Relaxed surfaces of SnIn4Se8 (P-4)

Miller indices refer to the conventional cell with roughly a = 5.8 Å, c = 11.5 Å. A slab's termination, or an adsorbate's site, needn't be the most stable one. Unless it was free, the lattice is the bulk crystal's, which may come from another functional.

A (103) slab (16 In, 32 Se and 4 Sn atoms), relaxed in r2SCAN+rVV10 with the first 19 atoms held:
52
Lattice="5.8423 0 0 0 20.7827 0 0 0 27.9397" pbc="T T F"
Se 4.502 6.812 11.956
Se 1.644 17.35 12.114
In 0 9.002 12.436
Se 1.37 0.424 12.905
In 2.921 2.43 12.993
Se 4.253 10.983 13.05
Se 1.34 4.565 13.387
In 0 13.111 13.449
Se 4.198 15.038 13.587
In 2.921 6.539 14.006
Sn 0 16.93 14.006
Se 4.472 19.053 14.278
Se 1.589 8.722 14.491
Se 4.502 1.885 15.095
Se 1.644 12.422 15.254
In 0 4.075 15.576
Se 1.37 16.28 16.045
In 2.921 18.285 16.133
Se 4.253 6.056 16.19
Sn 0.129 6.811 7.006
Se 4.345 4.627 7.055
Se 4.174 8.565 7.835
In 0.218 3.638 8.521
Se 4.429 11.937 8.839
Se 1.576 1.557 8.893
Se 4.586 16.201 8.948
Se 0.977 5.937 9.55
In 3.08 7.407 9.738
In 5.397 14.015 9.841
Se 4.235 19.976 10.231
Se 1.351 9.471 10.288
In 5.57 17.864 10.55
Sn 0.055 0.996 10.84
In 2.911 11.46 10.812
Se 4.583 3.169 11.162
Se 1.612 13.699 11.418
In 0.265 7.86 16.635
Se 1.431 20.54 16.552
Se 4.484 9.758 17.212
Sn 0.094 11.844 17.198
In 2.952 1.802 17.263
Se 4.746 14.094 17.449
Se 1.101 3.968 17.946
Se 4.489 17.859 18.238
Se 1.626 6.312 18.296
In 5.765 20.178 18.719
In 2.749 13.706 18.912
Se 4.607 1.633 19.179
Se 1.652 11.43 19.158
In 2.459 17.671 19.835
Se 1.645 15.387 20.433
Se 1.34 19.681 20.796

A (103) slab (32 In, 64 Se and 8 Sn atoms), relaxed in r2SCAN+rVV10 with the first 36 atoms held:
104
Lattice="11.6846 0 0 0 20.7827 0 0 0 26.9597" pbc="T T F"
Se 4.472 8.124 11.2
Se 10.314 8.124 11.2
Se 1.589 18.576 11.413
Se 7.432 18.576 11.413
Se 4.502 11.739 12.018
Se 10.344 11.739 12.018
Se 1.644 1.494 12.176
Se 7.486 1.494 12.176
In 0 13.929 12.498
In 5.842 13.929 12.498
Se 1.37 5.351 12.967
Se 7.213 5.351 12.967
In 2.921 7.357 13.055
In 8.763 7.357 13.055
Se 4.253 15.91 13.112
Se 10.095 15.91 13.112
Se 1.34 9.492 13.449
Se 7.183 9.492 13.449
In 0 18.039 13.511
In 5.842 18.039 13.511
Se 4.198 19.965 13.649
Se 10.04 19.965 13.649
Sn 0 1.074 14.068
Sn 5.842 1.074 14.068
In 2.921 11.466 14.068
In 8.763 11.466 14.068
Se 4.472 3.197 14.339
Se 10.314 3.197 14.339
Se 1.589 13.649 14.552
Se 7.432 13.649 14.552
Se 4.502 6.812 15.157
Se 10.344 6.812 15.157
Se 1.644 17.35 15.315
Se 7.486 17.35 15.315
In 0 9.002 15.637
In 5.842 9.002 15.637
Se 11.473 9.339 6.527
Se 4.218 8.495 7.273
Sn 0.491 11.762 7.285
Se 1.688 18.947 7.564
In 9.99 4.751 7.794
Se 9.936 13.076 7.839
In 1.643 8.598 8.068
Se 7.159 3.556 8.248
Se 4.681 12.655 8.214
In 2.5 0.382 8.258
Se 1.627 2.686 8.362
Sn 5.395 10.271 8.462
Se 7.082 5.887 8.714
Se 5.136 0.315 8.75
Se 10.296 16.709 8.799
Se 1.512 6.147 8.869
Se 4.555 16.609 8.929
In 11.459 18.935 9.318
Se 7.571 9.791 9.548
Se 9.959 0.161 9.683
In 5.464 18.785 9.744
Se 1.118 10.53 9.829
In 8.767 12.143 9.807
In 2.86 12.357 10.005
In 11.65 1.986 10.253
In 5.984 2.394 10.308
Se 1.298 14.443 10.267
Se 7.236 14.291 10.363
Se 10.095 4.081 10.632
Se 4.084 4.016 10.821
In 8.813 16.377 10.777
Sn 5.738 5.897 10.942
Sn 0.044 6.013 10.912
In 2.904 16.437 10.867
In 8.765 2.272 16.102
Se 7.062 0.432 16.244
Se 1.259 0.57 16.232
In 3.052 2.389 16.299
Se 10.091 10.941 16.265
Se 4.317 11.093 16.318
Se 1.487 4.631 16.411
Se 7.354 4.559 16.487
In 11.47 13.169 16.587
In 6.074 13.054 16.699
Sn 11.085 16.803 16.893
In 2.796 6.759 17.202
In 8.758 6.66 17.264
Se 9.349 14.527 17.373
Sn 6.185 17.362 17.461
In 2.826 16.996 17.631
Se 1.449 8.831 17.749
Se 7.376 8.811 17.709
Se 4.786 15.175 17.724
Se 4.321 19.036 17.849
In 11.263 4.15 18.015
Se 10.612 1.589 18.052
In 5.441 4.181 18.127
Se 11.434 18.962 18.316
Se 7.931 12.866 18.44
Se 1.585 13.458 18.449
Se 4.18 2.097 18.609
Se 0.982 15.695 18.961
In 9.051 19.498 18.969
Se 4.339 6.231 19.246
Se 10.089 5.91 19.336
In 5.011 9.03 19.415
Se 7.742 17.39 19.455
Se 8.739 1.171 19.6

A (100) slab (8 In, 16 Se and 2 Sn atoms), relaxed in r2SCAN+rVV10 with the first 10 atoms held:
26
Lattice="5.8423 0 0 0 11.1682 0 0 0 26.0246" pbc="T T F"
Se 1.589 7.166 11.431
Se 4.198 9.798 11.461
Se 1.37 1.37 11.735
Se 4.502 4.002 11.68
In 2.921 5.584 13.012
In 0 8.646 13.012
Se 4.472 1.37 14.289
Se 1.34 4.002 14.344
Se 4.253 7.166 14.593
Se 1.644 9.798 14.563
In 2.43 6.75 7.509
Se 5.343 7.69 8.283
Se 4.344 1.265 8.448
Se 1.446 4.21 8.523
Se 1.194 9.369 8.626
In 2.861 2.627 10.05
Sn 5.793 0.012 10.111
In 5.798 5.662 10.062
Sn 0.072 0.338 15.979
In 3.067 2.778 15.976
In 5.822 5.449 16.076
In 0.939 8.586 16.875
Se 1.929 6.445 17.481
Se 4.698 9.859 17.503
Se 1.73 1.26 17.576
Se 4.463 4.052 17.653

A (112) slab (16 In, 32 Se and 4 Sn atoms), relaxed in r2SCAN+rVV10 with the first 17 atoms held:
52
Lattice="8.2623 0 0 0 13.8922 0 0 0 28.0477" pbc="T T F"
Sn 4.131 6.521 11.574
In 0 13.467 11.574
In 4.131 13.467 11.574
In 2.066 3.266 11.734
Se 6.203 9.843 13.812
Se 6.131 3.078 13.924
Se 0.194 6.433 13.996
Se 3.937 6.355 14.102
Se 2.06 9.634 14.095
Se 2.132 2.848 14.236
Se 0.176 13.507 14.18
Se 3.955 13.514 14.17
In 6.197 7.32 14.734
Sn 0 4.064 14.895
In 0 11.01 14.895
In 4.131 11.01 14.895
In 6.197 0.809 15.055
Se 2.59 0.762 7.012
Se 6.491 1.066 7.148
Se 6.459 7.637 7.062
Se 4.248 4.588 7.243
Se 3.396 12.432 7.323
Se 7.969 11.325 7.395
Se 0.467 4.396 7.503
In 5.88 12.671 8.124
In 4.403 2.318 8.214
In 0.419 2.001 8.27
In 6.446 5.314 8.352
Sn 7.517 9.183 8.589
Se 2.035 12.308 10.466
Se 2.033 5.521 10.584
Se 4.28 8.901 10.618
Se 6.16 12.111 10.726
Se 8.14 2.04 10.831
Se 4.312 2.052 10.853
Se 6.327 5.423 10.935
Se 8.208 8.507 10.861
In 2.077 9.861 11.427
Se 2.283 6.973 16.845
Se 6.414 0.097 17.442
Se 0.023 3.719 17.407
In 2.463 4.287 17.396
Se 4.565 10.903 17.414
Se 8.17 10.883 17.459
Se 6.337 7.152 17.555
In 0.421 8.383 18.009
Se 4.668 3.601 18.136
In 4.054 8.423 18.067
Se 2.167 0.249 18.404
In 2.251 11.65 18.487
Sn 4.631 1.07 19.171
Se 2.226 9.287 19.888

A (102) slab (12 In, 24 Se and 3 Sn atoms), relaxed in r2SCAN+rVV10 with the first 17 atoms held:
39
Lattice="5.8423 0 0 0 16.1635 0 0 0 26.477" pbc="T T F"
In 2.921 9.463 11.126
Se 1.37 3.251 11.234
Se 1.589 11.699 11.177
Se 1.644 15.477 11.207
Se 4.472 1.405 12.998
Se 4.502 5.11 13.098
In 0 7.352 13.144
Se 4.198 13.496 13.1
Sn 0 15.433 13.144
In 0 11.579 13.339
Se 4.253 9.414 13.361
Se 1.34 3.184 14.939
In 2.921 1.012 14.967
In 2.921 5.24 15.162
Se 1.589 7.476 15.214
Se 1.644 11.254 15.243
Se 1.37 15.191 15.27
Se 2.355 4.528 7.433
Se 5.194 1.484 7.892
Se 4.422 13.768 8.466
Se 4.149 5.329 8.771
Sn 0.444 3.506 8.937
Se 4.352 9.525 9.008
In 5.732 15.693 9.436
In 5.342 11.749 9.643
Se 1.285 7.397 10.793
In 2.848 5.328 11.136
Se 4.471 0.854 17.103
Se 4.294 9.044 17.092
Sn 5.761 11.038 17.145
Se 4.646 13.34 17.075
In 5.782 3.184 17.218
Se 4.29 5.254 17.337
In 0.45 7.338 17.886
In 2.621 13.041 18.52
In 2.458 0.944 18.746
Se 1.411 10.92 19.204
Se 1.374 3.128 19.318
Se 1.564 15.008 19.727

A (102) slab (12 In, 24 Se and 3 Sn atoms), relaxed in r2SCAN+rVV10 with the first 17 atoms held:
39
Lattice="5.8423 0 0 0 16.1635 0 0 0 26.477" pbc="T T F"
In 2.921 9.463 11.126
Se 1.37 3.251 11.234
Se 1.589 11.699 11.177
Se 1.644 15.477 11.207
Se 4.472 1.405 12.998
Se 4.502 5.11 13.098
In 0 7.352 13.144
Se 4.198 13.496 13.1
Sn 0 15.433 13.144
In 0 11.579 13.339
Se 4.253 9.414 13.361
Se 1.34 3.184 14.939
In 2.921 1.012 14.967
In 2.921 5.24 15.162
Se 1.589 7.476 15.214
Se 1.644 11.254 15.243
Se 1.37 15.191 15.27
Se 2.277 4.629 7.457
Se 5.139 1.505 7.938
Se 4.441 13.763 8.459
Se 4.144 5.354 8.774
Sn 0.417 3.544 8.943
Se 4.356 9.513 9.012
In 5.732 15.705 9.431
In 5.349 11.74 9.63
Se 1.288 7.401 10.81
In 2.853 5.32 11.122
Se 4.474 0.848 17.106
Se 4.291 9.06 17.129
Se 4.645 13.358 17.068
In 5.783 3.181 17.214
Sn 5.765 11.055 17.153
Se 4.285 5.252 17.345
In 0.428 7.326 17.853
In 2.628 13.069 18.529
In 2.467 0.955 18.755
Se 1.412 10.954 19.213
Se 1.372 3.134 19.318
Se 1.588 15.026 19.762

A (110) slab (12 In, 24 Se and 3 Sn atoms), relaxed in r2SCAN+rVV10 with the first 20 atoms held:
39
Lattice="8.2623 0 0 0 11.1682 0 0 0 27.1207" pbc="T T F"
Se 2.071 4.002 11.319
Se 6.131 9.798 11.301
Sn 0 0 11.495
In 0 5.584 11.495
In 4.131 5.584 11.495
Se 6.191 4.002 11.671
Se 2.132 9.798 11.688
Se 4.325 1.37 13.494
Se 8.069 1.37 13.626
In 2.066 2.522 13.56
Se 0.176 7.166 13.566
Se 3.955 7.166 13.554
In 6.197 8.646 13.56
Se 6.203 4.002 15.45
Se 2 9.798 15.432
Sn 4.131 0 15.626
In 0 5.584 15.626
In 4.131 5.584 15.626
Se 2.06 4.002 15.802
Se 6.263 9.798 15.82
Se 2.302 9.87 7.692
Se 3.84 1.93 9.008
Se 0.057 1.164 9.222
Se 7.874 6.783 9.311
In 1.799 7.978 9.362
Se 4.185 7.074 9.46
In 6.17 2.341 9.734
Sn 3.739 10.586 9.662
Se 4.32 7.17 17.664
Se 8.226 6.996 17.803
In 2.071 8.71 17.754
Se 3.975 1.248 17.874
In 6.156 2.652 17.856
Se 0.358 2.38 18.341
In 0.203 4.772 19.297
In 3.874 5.598 19.625
Se 2.719 10.242 19.601
Se 5.932 4.176 20.101
Se 1.904 5.358 21.12

A (110) slab (12 In, 24 Se and 3 Sn atoms), relaxed in r2SCAN+rVV10 with the first 20 atoms held:
39
Lattice="8.2623 0 0 0 11.1682 0 0 0 27.1207" pbc="T T F"
Se 2.071 4.002 11.319
Se 6.131 9.798 11.301
Sn 0 0 11.495
In 0 5.584 11.495
In 4.131 5.584 11.495
Se 6.191 4.002 11.671
Se 2.132 9.798 11.688
Se 4.325 1.37 13.494
Se 8.069 1.37 13.626
In 2.066 2.522 13.56
Se 0.176 7.166 13.566
Se 3.955 7.166 13.554
In 6.197 8.646 13.56
Se 6.203 4.002 15.45
Se 2 9.798 15.432
Sn 4.131 0 15.626
In 0 5.584 15.626
In 4.131 5.584 15.626
Se 2.06 4.002 15.802
Se 6.263 9.798 15.82
Se 2.315 9.856 7.694
Se 3.843 1.869 9.058
Se 0.06 1.15 9.212
Se 7.855 6.776 9.3
In 1.787 7.945 9.342
Se 4.201 7.115 9.465
Sn 3.736 10.54 9.679
In 6.18 2.32 9.767
Se 4.5 7.198 17.499
In 2.237 8.563 17.708
Se 3.901 1.33 17.782
Se 0.016 7.018 17.757
In 5.933 2.881 17.959
Se 0.15 2.469 18.277
In 0.118 4.846 19.349
In 3.741 6.296 19.859
Se 5.812 4.563 20.058
Se 2.76 8.714 20.225
Se 2.053 4.744 20.976

A (111) slab (12 In, 24 Se and 3 Sn atoms), relaxed in r2SCAN+rVV10 with the first 15 atoms held:
39
Lattice="8.2623 0 0 4.1311 11.9077 0 0 0 25.8028" pbc="T T F"
In 10.328 5.96 10.884
Se 2.071 0.948 11.045
Se 6.191 0.826 11.375
In 4.131 2.371 11.758
In 8.262 2.371 11.758
Se 8.456 9.632 12.172
Se 3.937 9.587 12.296
In 6.197 10.69 12.633
Se 6.131 6.39 13.039
Se 10.394 6.256 13.402
Sn 8.262 7.608 13.696
Se 3.955 3.14 14.239
Se 8.438 3.136 14.25
In 6.197 4.526 14.758
Se 10.334 11.423 14.919
Se 2.254 4.223 6.58
Se 6.468 2.65 7.13
In 8.51 3.872 7.999
Se 3.737 0.415 8.08
In 3.94 2.983 8.057
Se 4.211 11.036 8.328
In 6.188 0.399 8.683
Se 10.078 7.896 9.272
Se 6.201 7.605 9.423
Sn 4.149 8.813 9.588
Se 4.234 4.475 10.274
Se 8.072 4.624 10.435
In 11.124 8.799 14.667
Se 6.157 11.353 15.212
In 4.166 0.881 15.692
In 8.176 0.941 15.691
Se 8.885 8.29 16.009
Se 4.816 8.432 16.354
Sn 4.19 6.173 17.134
Se 6.144 4.658 17.35
Se 1.906 5.392 17.68
In 2.169 2.838 17.949
Se 8.096 1.912 18.059
Se 4.202 1.417 18.18

A (210) slab (16 In, 32 Se and 4 Sn atoms), relaxed in r2SCAN+rVV10 with the first 19 atoms held:
52
Lattice="11.1682 0 0 0 13.0638 0 0 0 25.613" pbc="T T F"
In 2.522 5.226 11.089
In 5.584 11.757 11.089
Se 4.002 0.703 11.573
Se 7.166 7.016 11.692
Se 9.798 0.529 11.905
Se 1.37 7.348 11.866
Sn 0 2.613 12.396
In 5.584 2.613 12.396
In 8.646 9.145 12.396
Se 9.798 4.696 12.886
Se 1.37 10.941 12.925
Se 7.166 11.273 13.099
Se 4.002 4.522 13.218
In 2.522 0 13.702
In 5.584 6.532 13.702
Se 4.002 8.541 14.186
Se 7.166 1.791 14.305
Se 1.37 2.122 14.479
Se 9.798 8.368 14.518
Se 9.732 1.746 7.722
Se 1.272 8.26 7.705
Sn 10.277 12.285 7.701
In 4.953 1.766 8.547
Se 1.517 12.702 8.737
Se 4.072 5.646 9.03
In 2.034 10.3 8.966
Se 6.875 12.428 9.004
Se 10.398 4.972 9.178
Sn 0.01 7.433 9.776
In 8.417 1.343 9.901
Se 0.906 3.492 9.946
Se 9.552 9.391 9.977
Se 6.798 3.324 10.235
In 5.108 7.551 10.236
Se 3.916 9.767 10.728
In 8.496 3.964 15.023
Sn 0.038 10.418 15.039
In 5.594 10.373 15.078
Se 10.238 12.714 15.526
Se 1.852 5.702 15.692
Se 4.11 12.452 15.723
Se 6.726 5.702 15.837
In 5.515 1.589 16.28
In 2.643 7.947 16.585
In 8.261 12.104 16.901
In 4.012 5.116 17.031
Se 9.466 2.746 17.143
Se 1.335 10.046 17.145
Se 6.909 10.032 17.246
Se 3.796 2.682 17.702
Se 7.694 1.405 17.985
Se 4.444 7.291 18.283

A (110) slab (24 In, 48 Se and 6 Sn atoms), relaxed in r2SCAN+rVV10 with the first 38 atoms held:
78
Lattice="8.2623 0 0 0 22.3363 0 0 0 26.8653" pbc="T T F"
Se 4.325 1.37 11.301
Se 4.325 12.538 11.301
Se 8.069 1.37 11.433
In 2.066 2.522 11.367
Se 0.176 7.166 11.373
Se 3.955 7.166 11.361
In 6.197 8.646 11.367
Se 8.069 12.538 11.433
In 2.066 13.69 11.367
Se 0.176 18.334 11.373
Se 3.955 18.334 11.361
In 6.197 19.815 11.367
Se 2 9.798 13.239
Se 2 20.966 13.239
Se 6.203 4.002 13.257
Se 6.203 15.17 13.257
Sn 4.131 0 13.433
In 0 5.584 13.433
In 4.131 5.584 13.433
Sn 4.131 11.168 13.433
In 0 16.752 13.433
In 4.131 16.752 13.433
Se 2.06 4.002 13.609
Se 6.263 9.798 13.626
Se 2.06 15.17 13.609
Se 6.263 20.966 13.626
Se 0.194 1.37 15.432
Se 0.194 12.538 15.432
In 6.197 2.522 15.498
Se 4.307 7.166 15.504
Se 8.086 7.166 15.492
In 2.066 8.646 15.498
In 6.197 13.69 15.498
Se 4.307 18.334 15.504
Se 8.086 18.334 15.492
In 2.066 19.815 15.498
Se 3.937 1.37 15.564
Se 3.937 12.538 15.564
Se 8.027 6.828 7.135
Se 7.751 1.533 7.326
Se 3.27 0.714 7.375
Se 4.181 7.315 7.351
In 1.823 8.112 7.693
Se 2.133 10.581 8.418
In 5.474 1.334 8.586
In 0.197 17.458 8.617
Se 2.496 21.325 8.75
Se 6.519 15.466 8.788
Se 6.215 9.699 9.002
Se 6.338 20.979 9.07
Se 1.977 3.991 9.167
In 4.044 5.608 9.241
Sn 0.229 0.092 9.253
In 8.062 5.474 9.302
Se 2.143 15.235 9.285
Sn 8.244 11.005 9.543
Se 5.962 3.972 9.648
In 4.434 16.266 9.728
In 3.828 5.098 17.137
Se 2.3 15.14 17.217
Sn 0.018 22.173 17.322
Se 6.119 4.067 17.581
Sn 8.033 11.26 17.612
In 0.2 16.642 17.563
In 4.219 16.776 17.625
Se 6.286 15.16 17.698
Se 1.924 9.811 17.795
Se 2.047 20.867 17.863
Se 1.743 4.297 18.077
Se 5.766 10.157 18.115
In 8.065 6.29 18.248
In 2.788 12.503 18.279
Se 6.129 21.75 18.448
In 6.439 19.28 19.172
Se 4.993 11.882 19.491
Se 0.512 12.701 19.539
Se 4.081 18.484 19.515
Se 0.235 17.996 19.73
